Relaxed structures: F-43m GaAs(110) on Pnnm OsP2(101)

3 cells of GaAs(110) on 2 of OsP2(101), with [001] along [10-1]; the film is strained by +3.9% and −1.6% in the plane and −1.0% along its normal. The learned potential PET-MAD placed the film on the substrate, for up to three pairs of terminations. DFT then relaxed up to 6 Å on each side of the interface, with the rest of the substrate held and the rest of the film rigid, and the same atoms of each slab alone.

The interface (36 As, 36 Ga, 36 Os and 72 P atoms), relaxed in r2SCAN+rVV10:
180
Lattice="5.8719 0 0 0 11.7893 0 0 0 60.48" pbc="T T F"
P 5.146 3.721 7.786
P 2.208 5.129 7.781
P 5.146 9.616 7.786
P 2.208 11.024 7.781
Os 2.994 3.022 8.19
Os 0.06 5.828 8.192
Os 2.994 8.917 8.19
Os 0.06 11.723 8.192
P 3.725 0.76 8.297
P 0.787 2.197 8.296
P 3.725 6.655 8.297
P 0.787 8.091 8.296
P 3.655 3.693 10.218
P 0.72 5.153 10.219
P 3.655 9.587 10.218
P 0.72 11.048 10.219
Os 4.367 0.008 10.637
Os 1.428 2.942 10.635
Os 4.367 5.903 10.637
Os 1.428 8.837 10.635
P 2.166 0.752 11.028
P 5.098 2.198 11.029
P 2.166 6.647 11.028
P 5.098 8.093 11.029
P 2.19 3.696 12.727
P 5.126 5.146 12.727
P 2.19 9.59 12.727
P 5.126 11.041 12.727
Os 2.907 0 13.141
Os 5.843 2.947 13.141
Os 2.907 5.895 13.141
Os 5.843 8.842 13.141
P 0.689 0.748 13.554
P 3.625 2.199 13.554
P 0.689 6.643 13.554
P 3.625 8.094 13.554
P 0.727 3.696 15.267
P 3.663 5.146 15.267
P 0.727 9.59 15.267
P 3.663 11.041 15.267
Os 1.444 0 15.68
Os 4.38 2.947 15.68
Os 1.444 5.895 15.68
Os 4.38 8.842 15.68
P 5.098 0.748 16.094
P 2.162 2.199 16.094
P 5.098 6.643 16.094
P 2.162 8.094 16.094
P 5.136 3.696 17.807
P 2.2 5.146 17.807
P 5.136 9.59 17.807
P 2.2 11.041 17.807
Os 5.853 0 18.22
Os 2.917 2.947 18.22
Os 5.853 5.895 18.22
Os 2.917 8.842 18.22
P 3.634 0.748 18.634
P 0.698 2.199 18.634
P 3.634 6.643 18.634
P 0.698 8.094 18.634
P 3.672 3.696 20.347
P 0.736 5.146 20.347
P 3.672 9.59 20.347
P 0.736 11.041 20.347
Os 4.39 0 20.76
Os 1.454 2.947 20.76
Os 4.39 5.895 20.76
Os 1.454 8.842 20.76
P 2.171 0.748 21.173
P 5.107 2.199 21.173
P 2.171 6.643 21.173
P 5.107 8.094 21.173
P 2.209 3.696 22.887
P 5.145 5.146 22.887
P 2.209 9.59 22.887
P 5.145 11.041 22.887
Os 2.926 0 23.3
Os 5.862 2.947 23.3
Os 2.926 5.895 23.3
Os 5.862 8.842 23.3
P 0.708 0.748 23.713
P 3.644 2.199 23.713
P 0.708 6.643 23.713
P 3.644 8.094 23.713
P 0.749 3.693 25.445
P 3.674 5.149 25.439
P 0.74 9.59 25.424
P 3.66 11.041 25.428
Os 4.392 2.958 25.839
Os 1.483 5.896 25.836
Os 4.383 8.851 25.804
Os 1.464 11.786 25.861
P 5.099 0.76 26.244
P 5.126 6.65 26.219
P 2.182 8.087 26.247
P 2.19 2.203 26.293
P 5.079 9.634 27.925
P 5.135 3.74 27.999
P 2.149 5.128 28.128
P 2.109 11.018 28.081
Os 5.803 0.05 28.269
Os 0.01 5.953 28.294
Os 2.901 8.833 28.306
Os 2.954 2.955 28.406
P 3.694 6.649 28.71
P 3.579 0.711 28.774
P 0.717 2.225 28.831
P 0.663 8.193 28.832
Ga 5.455 5.357 30.614
As 3.447 7.942 30.637
Ga 5.53 9.283 30.733
As 3.755 3.584 30.772
As 4.254 11.6 30.826
Ga 5.532 1.913 30.976
As 0.868 5.61 32.73
Ga 2.512 11.529 32.708
Ga 2.444 3.709 32.796
Ga 2.272 7.59 32.763
As 0.959 9.623 32.786
As 1.093 1.718 32.879
Ga 5.368 1.707 34.742
As 3.919 3.694 34.746
Ga 5.354 5.657 34.737
As 3.87 7.609 34.674
Ga 5.349 9.583 34.738
As 3.906 11.539 34.729
As 0.961 1.722 36.7
Ga 2.432 3.686 36.7
As 0.961 5.651 36.7
Ga 2.432 7.615 36.7
As 0.961 9.581 36.7
Ga 2.432 11.545 36.7
Ga 5.368 1.721 38.678
As 3.897 3.687 38.677
Ga 5.368 5.651 38.678
As 3.897 7.616 38.677
Ga 5.368 9.58 38.678
As 3.897 11.546 38.677
As 0.961 1.722 40.655
Ga 2.432 3.686 40.655
As 0.961 5.651 40.655
Ga 2.432 7.615 40.655
As 0.961 9.581 40.655
Ga 2.432 11.545 40.655
Ga 5.368 1.721 42.633
As 3.897 3.687 42.633
Ga 5.368 5.651 42.633
As 3.897 7.616 42.633
Ga 5.368 9.58 42.633
As 3.897 11.546 42.633
As 0.961 1.722 44.611
Ga 2.432 3.686 44.611
As 0.961 5.651 44.611
Ga 2.432 7.615 44.611
As 0.961 9.581 44.611
Ga 2.432 11.545 44.611
Ga 5.368 1.721 46.588
As 3.897 3.687 46.588
Ga 5.368 5.651 46.588
As 3.897 7.616 46.588
Ga 5.368 9.58 46.588
As 3.897 11.546 46.588
Ga 2.422 3.686 48.55
Ga 2.422 7.615 48.55
Ga 2.422 11.545 48.55
As 0.94 1.721 48.578
As 0.94 5.651 48.578
As 0.94 9.581 48.578
As 3.912 3.682 50.53
As 3.912 7.611 50.53
As 3.912 11.541 50.53
Ga 5.385 1.717 50.622
Ga 5.385 5.647 50.622
Ga 5.385 9.576 50.622
Ga 2.028 3.676 52.057
Ga 2.028 7.606 52.057
Ga 2.028 11.536 52.057
As 0.806 1.711 52.733
As 0.806 5.641 52.733
As 0.806 9.571 52.733

The strained slab of F-43m GaAs(110) alone (36 As and 36 Ga atoms), relaxed in r2SCAN+rVV10:
72
Lattice="5.8719 0 0 0 11.7893 0 0 0 35.84" pbc="T T F"
As 3.662 3.693 6.832
As 3.662 7.623 6.832
As 3.662 11.552 6.832
Ga 4.883 1.729 7.506
Ga 4.883 5.658 7.506
Ga 4.883 9.588 7.506
Ga 2.369 3.699 8.942
Ga 2.369 7.628 8.941
Ga 2.369 11.558 8.942
As 0.896 1.734 9.034
As 0.896 5.663 9.033
As 0.896 9.593 9.034
Ga 5.278 1.738 11.014
As 3.796 3.703 10.986
Ga 5.278 5.667 11.014
As 3.796 7.633 10.986
Ga 5.278 9.597 11.014
As 3.796 11.562 10.986
As 0.881 1.739 12.976
Ga 2.353 3.703 12.976
As 0.881 5.668 12.976
Ga 2.353 7.633 12.976
As 0.881 9.598 12.976
Ga 2.353 11.562 12.976
Ga 5.288 1.738 14.953
As 3.817 3.704 14.953
Ga 5.288 5.668 14.953
As 3.817 7.633 14.953
Ga 5.288 9.597 14.953
As 3.817 11.563 14.953
As 0.881 1.739 16.931
Ga 2.353 3.703 16.931
As 0.881 5.668 16.931
Ga 2.353 7.633 16.931
As 0.881 9.598 16.931
Ga 2.353 11.562 16.931
Ga 5.288 1.738 18.909
As 3.817 3.704 18.909
Ga 5.288 5.668 18.909
As 3.817 7.633 18.909
Ga 5.288 9.597 18.909
As 3.817 11.563 18.909
As 0.881 1.739 20.886
Ga 2.353 3.703 20.886
As 0.881 5.668 20.886
Ga 2.353 7.633 20.886
As 0.881 9.598 20.886
Ga 2.353 11.562 20.886
Ga 5.288 1.738 22.864
As 3.817 3.704 22.864
Ga 5.288 5.668 22.864
As 3.817 7.633 22.864
Ga 5.288 9.597 22.864
As 3.817 11.563 22.864
Ga 2.342 3.703 24.825
Ga 2.342 7.632 24.825
Ga 2.342 11.562 24.825
As 0.86 1.738 24.854
As 0.86 5.668 24.854
As 0.86 9.598 24.854
As 3.832 3.699 26.806
As 3.832 7.628 26.806
As 3.832 11.558 26.806
Ga 5.305 1.734 26.898
Ga 5.305 5.664 26.898
Ga 5.305 9.593 26.898
Ga 1.948 3.693 28.333
Ga 1.948 7.623 28.333
Ga 1.948 11.553 28.333
As 0.727 1.728 29.008
As 0.727 5.658 29.008
As 0.727 9.588 29.008
